Relaxed structures: Fm-3m PbS(100) on P4/nmm BiOF(001)

4 cells of PbS(100) on 5 of BiOF(001), with [01-1] along [120]; the film is strained by −0.8% and −0.8% in the plane and +0.4% along its normal. The learned potential PET-MAD placed the film on the substrate, for up to three pairs of terminations. DFT then relaxed up to 6 Å on each side of the interface, with the rest of the substrate held and the rest of the film rigid, and the same atoms of each slab alone.

The interface (30 Bi, 30 F, 30 O, 32 Pb and 32 S atoms), relaxed in r2SCAN+rVV10:
154
Lattice="3.7289 7.4578 0 -7.4578 3.7289 0 0 0 53.76" pbc="T T F"
F -5.457 3.902 6.776
F -1.728 3.902 6.776
F -5.457 7.631 6.776
F -1.728 7.631 6.776
F 2.001 7.631 6.776
Bi -0.102 1.746 7.6
Bi -3.831 5.475 7.6
Bi -0.102 5.475 7.6
Bi -3.831 9.204 7.6
Bi -0.102 9.204 7.6
O -1.885 1.847 8.908
O -3.744 3.707 8.907
O -0.016 3.707 8.907
O -5.613 5.576 8.908
O -1.885 5.576 8.908
O 1.844 5.576 8.908
O -3.744 7.436 8.907
O -0.016 7.436 8.907
O 3.713 7.435 8.907
O -1.885 9.305 8.908
Bi -5.639 3.669 10.196
Bi -1.91 3.669 10.196
Bi 1.819 3.669 10.196
Bi -1.91 7.398 10.196
Bi 1.819 7.398 10.196
F -3.68 1.938 11.069
F 0.049 1.938 11.069
F -3.68 5.666 11.069
F 0.049 5.666 11.069
F -3.68 9.395 11.069
F -5.593 3.729 12.95
F -1.864 3.729 12.95
F 1.864 3.729 12.95
F -1.864 7.458 12.95
F 1.864 7.458 12.95
Bi -3.729 1.864 13.799
Bi 0 1.864 13.799
Bi -3.729 5.593 13.799
Bi 0 5.593 13.799
Bi -3.729 9.322 13.799
O 0 0 15.097
O -1.864 1.864 15.097
O -3.729 3.729 15.097
O 0 3.729 15.097
O -5.593 5.593 15.097
O -1.864 5.593 15.097
O 1.864 5.593 15.097
O -3.729 7.458 15.097
O 0 7.458 15.097
O -1.864 9.322 15.097
Bi -5.593 3.729 16.394
Bi -1.864 3.729 16.394
Bi 1.864 3.729 16.394
Bi -1.864 7.458 16.394
Bi 1.864 7.458 16.394
F -3.729 1.864 17.244
F 0 1.864 17.244
F -3.729 5.593 17.244
F 0 5.593 17.244
F -3.729 9.322 17.244
F -5.644 3.638 19.142
F -1.836 3.7 19.113
F 1.833 3.75 19.119
F 1.878 7.473 19.144
F -1.837 7.592 19.117
Bi -0.033 1.899 20.003
Bi -3.744 5.592 19.975
Bi 0.003 5.562 20.012
Bi -0.033 9.288 19.976
Bi -3.731 9.357 19.977
O -3.745 3.749 21.243
O -1.88 5.613 21.244
O -3.739 7.443 21.227
O -1.896 1.867 21.282
O -0.01 3.731 21.284
O -5.606 5.576 21.271
O 1.874 5.601 21.297
O -0.002 7.465 21.314
O 3.715 7.457 21.339
O -1.878 9.323 21.328
Bi -5.536 3.741 22.522
Bi -1.965 7.412 22.55
Bi -1.884 3.687 22.626
Bi 1.878 3.757 22.617
Bi 1.835 7.47 22.564
F -3.736 5.703 23.276
F -0.295 1.979 23.437
F -3.622 2.221 23.363
F 0.19 5.511 23.436
F -3.768 8.906 23.392
Pb -1.045 1.844 26.098
Pb -4.777 3.684 26.124
S -2.009 4.651 26.112
Pb 0.686 5.6 26.091
S -5.789 6.501 26.11
Pb -3.036 7.491 26.109
S -0.22 8.325 26.172
S -3.874 10.293 26.17
S -1.117 1.865 28.946
S -4.822 3.719 28.879
S -2.996 7.45 28.888
Pb -2.033 4.653 28.957
S 0.754 5.577 28.966
Pb -5.783 6.524 28.956
Pb -0.182 8.363 28.961
Pb -3.917 10.264 28.959
Pb -1.121 1.859 32.01
Pb -4.85 3.723 32.01
S -2.053 4.655 32.01
Pb 0.743 5.588 32.01
S -5.782 6.52 32.01
Pb -2.986 7.452 32.01
S -0.189 8.384 32.01
S -3.918 10.249 32.01
S -1.121 1.859 34.995
S -4.85 3.723 34.995
Pb -2.053 4.655 34.995
S 0.743 5.588 34.995
Pb -5.782 6.52 34.995
S -2.986 7.452 34.995
Pb -0.189 8.384 34.995
Pb -3.918 10.249 34.995
Pb -1.121 1.859 37.981
Pb -4.85 3.723 37.981
S -2.053 4.655 37.981
Pb 0.743 5.588 37.981
S -5.782 6.52 37.981
Pb -2.986 7.452 37.981
S -0.189 8.384 37.981
S -3.918 10.249 37.981
S -1.121 1.859 40.967
S -4.85 3.723 40.967
Pb -2.053 4.655 40.967
S 0.743 5.588 40.967
Pb -5.782 6.52 40.967
S -2.986 7.452 40.967
Pb -0.189 8.384 40.967
Pb -3.918 10.249 40.967
Pb -1.119 1.858 44.075
Pb -4.848 3.722 44.075
S -2.047 4.649 44.125
Pb 0.745 5.587 44.075
S -5.776 6.513 44.125
Pb -2.984 7.451 44.075
S -0.183 8.377 44.125
S -3.912 10.242 44.125
S -1.117 1.847 46.855
S -4.846 3.711 46.855
Pb -2.056 4.657 46.912
S 0.748 5.576 46.855
Pb -5.785 6.522 46.912
S -2.981 7.44 46.855
Pb -0.191 8.386 46.912
Pb -3.92 10.251 46.912

The strained slab of Fm-3m PbS(100) alone (32 Pb and 32 S atoms), relaxed in r2SCAN+rVV10:
64
Lattice="3.7289 7.4578 0 -7.4578 3.7289 0 0 0 34.56" pbc="T T F"
Pb -1.142 1.865 6.856
Pb -4.871 3.73 6.856
S -2.067 4.65 6.912
Pb 0.723 5.594 6.856
S -5.796 6.515 6.912
Pb -3.006 7.459 6.856
S -0.202 8.379 6.912
S -3.931 10.244 6.912
S -1.133 1.859 9.642
S -4.862 3.723 9.642
S 0.731 5.588 9.642
S -2.998 7.452 9.642
Pb -2.069 4.661 9.691
Pb -5.798 6.526 9.691
Pb -0.205 8.39 9.691
Pb -3.934 10.255 9.691
Pb -1.139 1.865 12.802
Pb -4.868 3.729 12.802
S -2.071 4.662 12.802
Pb 0.725 5.594 12.802
S -5.8 6.526 12.802
Pb -3.004 7.458 12.802
S -0.207 8.391 12.802
S -3.936 10.255 12.802
S -1.139 1.865 15.788
S -4.868 3.729 15.788
Pb -2.071 4.662 15.788
S 0.725 5.594 15.788
Pb -5.8 6.526 15.788
S -3.004 7.458 15.788
Pb -0.207 8.391 15.788
Pb -3.936 10.255 15.788
Pb -1.139 1.865 18.774
Pb -4.868 3.729 18.774
S -2.071 4.662 18.774
Pb 0.725 5.594 18.774
S -5.8 6.526 18.774
Pb -3.004 7.458 18.774
S -0.207 8.391 18.774
S -3.936 10.255 18.774
S -1.139 1.865 21.759
S -4.868 3.729 21.759
Pb -2.071 4.662 21.759
S 0.725 5.594 21.759
Pb -5.8 6.526 21.759
S -3.004 7.458 21.759
Pb -0.207 8.391 21.759
Pb -3.936 10.255 21.759
Pb -1.137 1.864 24.867
Pb -4.866 3.729 24.867
S -2.065 4.655 24.917
Pb 0.727 5.593 24.867
S -5.794 6.519 24.917
Pb -3.002 7.457 24.867
S -0.201 8.384 24.917
S -3.93 10.248 24.917
S -1.135 1.853 27.648
S -4.864 3.717 27.648
S 0.73 5.582 27.648
S -2.999 7.446 27.648
Pb -2.074 4.664 27.704
Pb -5.803 6.528 27.704
Pb -0.209 8.393 27.704
Pb -3.938 10.257 27.704
